Relaxed surfaces of Sc3C6Mo6In4Mg2 (P-3c1)

Miller indices refer to the conventional cell with roughly a = 5.4 Å, c = 25.1 Å. A slab's termination, or an adsorbate's site, needn't be the most stable one. Unless it was free, the lattice is the bulk crystal's, which may come from another functional.

A (0001) slab (12 C, 8 In, 4 Mg, 12 Mo and 6 Sc atoms), relaxed in r2SCAN:
42
Lattice="5.418 0 0 -2.709 4.6922 0 0 0 37.3481" pbc="T T F"
In 0 0 7.466
In 2.709 1.564 7.463
Mg 0 3.128 7.5
Mo 3.617 0.011 9.842
Mo 0.91 1.554 9.842
Mo 3.6 3.127 9.842
C 1.806 0 10.913
C -0.903 1.564 10.913
C 1.806 3.128 10.913
Sc 0 3.128 12.342
Sc 0 0 12.353
Sc 2.709 1.564 12.357
C 0.898 1.572 13.802
C -1.797 3.129 13.802
C 0.899 4.684 13.802
Mo -0.901 1.564 14.86
Mo 1.805 3.13 14.86
Mo -0.904 4.69 14.86
In 0 0 17.233
In 0 3.128 17.188
Mg 2.709 1.564 17.26
In 0 0 20.115
Mg 0 3.128 20.088
In 2.709 1.564 20.16
Mo 1.805 0.002 22.488
Mo 4.514 1.562 22.488
Mo 1.808 3.128 22.488
C 3.608 0.008 23.545
C 0.912 1.563 23.545
C 3.607 3.12 23.545
Sc 0 0 24.995
Sc 2.709 1.564 25.006
Sc 0 3.128 24.991
C 1.806 0 26.435
C -0.903 1.564 26.435
C 1.806 3.129 26.435
Mo 0.89 1.565 27.507
Mo -1.799 3.139 27.507
Mo 0.909 4.68 27.507
Mg 2.709 1.564 29.848
In 0 0 29.883
In 0 3.128 29.885

A (0001) slab with C added as an adsorbate (13 C, 8 In, 4 Mg, 12 Mo and 6 Sc atoms, net moment 1.2 μB), relaxed in r2SCAN with the first 36 atoms held:
43
Lattice="5.418 0 0 -2.709 4.6922 0 0 0 37.3481" pbc="T T F"
In 0 0 6.216
In 2.709 1.564 6.213
Mg 0 3.128 6.25
Mo 3.617 0.011 8.592
Mo 0.91 1.554 8.592
Mo 3.6 3.127 8.592
C 1.806 0 9.663
C -0.903 1.564 9.663
C 1.806 3.128 9.663
Sc 0 0 11.103
Sc 2.709 1.564 11.107
Sc 0 3.128 11.092
C 0.898 1.572 12.552
C -1.797 3.129 12.552
C 0.899 4.684 12.552
Mo -0.901 1.564 13.61
Mo 1.805 3.13 13.61
Mo -0.904 4.69 13.61
In 0 3.128 15.938
In 0 0 15.983
Mg 2.709 1.564 16.01
Mg 0 3.128 18.838
In 0 0 18.865
In 2.709 1.564 18.91
Mo 1.805 0.002 21.238
Mo 4.514 1.562 21.238
Mo 1.808 3.128 21.238
C 3.608 0.008 22.295
C 0.912 1.563 22.295
C 3.607 3.12 22.295
Sc 0 0 23.745
Sc 0 3.128 23.741
Sc 2.709 1.564 23.756
C 1.806 0 25.185
C -0.903 1.564 25.185
C 1.806 3.129 25.185
Mo 0.893 1.568 26.167
Mo 0.909 4.685 26.167
Mo -1.793 3.146 26.457
C 3.602 3.111 28.381
Mg 2.559 1.306 28.65
In 5.223 0.275 28.661
In 0.335 3.098 28.663

A (0001) slab with O added as an adsorbate (12 C, 8 In, 4 Mg, 12 Mo, 1 O and 6 Sc atoms, net moment 0.1 μB), relaxed in r2SCAN with the first 36 atoms held:
43
Lattice="5.418 0 0 -2.709 4.6922 0 0 0 37.3481" pbc="T T F"
In 0 0 6.216
In 2.709 1.564 6.213
Mg 0 3.128 6.25
Mo 3.617 0.011 8.592
Mo 0.91 1.554 8.592
Mo 3.6 3.127 8.592
C 1.806 0 9.663
C -0.903 1.564 9.663
C 1.806 3.128 9.663
Sc 0 0 11.103
Sc 2.709 1.564 11.107
Sc 0 3.128 11.092
C 0.898 1.572 12.552
C -1.797 3.129 12.552
C 0.899 4.684 12.552
Mo -0.901 1.564 13.61
Mo 1.805 3.13 13.61
Mo -0.904 4.69 13.61
In 0 3.128 15.938
In 0 0 15.983
Mg 2.709 1.564 16.01
Mg 0 3.128 18.838
In 0 0 18.865
In 2.709 1.564 18.91
Mo 1.805 0.002 21.238
Mo 4.514 1.562 21.238
Mo 1.808 3.128 21.238
C 3.608 0.008 22.295
C 0.912 1.563 22.295
C 3.607 3.12 22.295
Sc 0 0 23.745
Sc 0 3.128 23.741
Sc 2.709 1.564 23.756
C 1.806 0 25.185
C -0.903 1.564 25.185
C 1.806 3.129 25.185
Mo 0.901 1.558 26.232
Mo 0.897 4.687 26.232
Mo 3.605 3.115 26.301
In -0.09 0.297 28.641
Mg 2.641 1.447 28.603
O 3.592 3.091 28.59
In 0.305 3.199 28.644

A (0001) slab with O added as an adsorbate (12 C, 8 In, 4 Mg, 12 Mo, 1 O and 6 Sc atoms, net moment 0.8 μB), relaxed in r2SCAN with the first 36 atoms held:
43
Lattice="5.418 0 0 -2.709 4.6922 0 0 0 37.3481" pbc="T T F"
In 0 0 6.216
In 2.709 1.564 6.213
Mg 0 3.128 6.25
Mo 3.617 0.011 8.592
Mo 0.91 1.554 8.592
Mo 3.6 3.127 8.592
C 1.806 0 9.663
C -0.903 1.564 9.663
C 1.806 3.128 9.663
Sc 0 0 11.103
Sc 2.709 1.564 11.107
Sc 0 3.128 11.092
C 0.898 1.572 12.552
C -1.797 3.129 12.552
C 0.899 4.684 12.552
Mo -0.901 1.564 13.61
Mo 1.805 3.13 13.61
Mo -0.904 4.69 13.61
In 0 3.128 15.938
In 0 0 15.983
Mg 2.709 1.564 16.01
Mg 0 3.128 18.838
In 0 0 18.865
In 2.709 1.564 18.91
Mo 1.805 0.002 21.238
Mo 4.514 1.562 21.238
Mo 1.808 3.128 21.238
C 3.608 0.008 22.295
C 0.912 1.563 22.295
C 3.607 3.12 22.295
Sc 0 0 23.745
Sc 0 3.128 23.741
Sc 2.709 1.564 23.756
C 1.806 0 25.185
C -0.903 1.564 25.185
C 1.806 3.129 25.185
Mo 0.907 1.564 26.236
Mo -1.803 3.137 26.247
Mo 0.906 4.681 26.248
In 0.07 0.021 28.566
In 0.069 3.095 28.569
Mg 2.919 1.558 28.752
O -0.832 1.561 29.764

A (0001) slab with O added as an adsorbate (12 C, 8 In, 4 Mg, 12 Mo, 1 O and 6 Sc atoms, net moment 0.2 μB), relaxed in r2SCAN with the first 36 atoms held:
43
Lattice="5.418 0 0 -2.709 4.6922 0 0 0 37.3481" pbc="T T F"
In 0 0 6.216
In 2.709 1.564 6.213
Mg 0 3.128 6.25
Mo 3.617 0.011 8.592
Mo 0.91 1.554 8.592
Mo 3.6 3.127 8.592
C 1.806 0 9.663
C -0.903 1.564 9.663
C 1.806 3.128 9.663
Sc 0 0 11.103
Sc 2.709 1.564 11.107
Sc 0 3.128 11.092
C 0.898 1.572 12.552
C -1.797 3.129 12.552
C 0.899 4.684 12.552
Mo -0.901 1.564 13.61
Mo 1.805 3.13 13.61
Mo -0.904 4.69 13.61
In 0 3.128 15.938
In 0 0 15.983
Mg 2.709 1.564 16.01
Mg 0 3.128 18.838
In 0 0 18.865
In 2.709 1.564 18.91
Mo 1.805 0.002 21.238
Mo 4.514 1.562 21.238
Mo 1.808 3.128 21.238
C 3.608 0.008 22.295
C 0.912 1.563 22.295
C 3.607 3.12 22.295
Sc 0 0 23.745
Sc 0 3.128 23.741
Sc 2.709 1.564 23.756
C 1.806 0 25.185
C -0.903 1.564 25.185
C 1.806 3.129 25.185
Mo -1.803 3.134 26.186
Mo 3.606 0.001 26.289
Mo 0.907 1.56 26.29
In -0.01 3.112 28.575
In 2.698 4.674 28.577
Mg 2.768 1.665 28.736
O 3.608 3.118 29.736
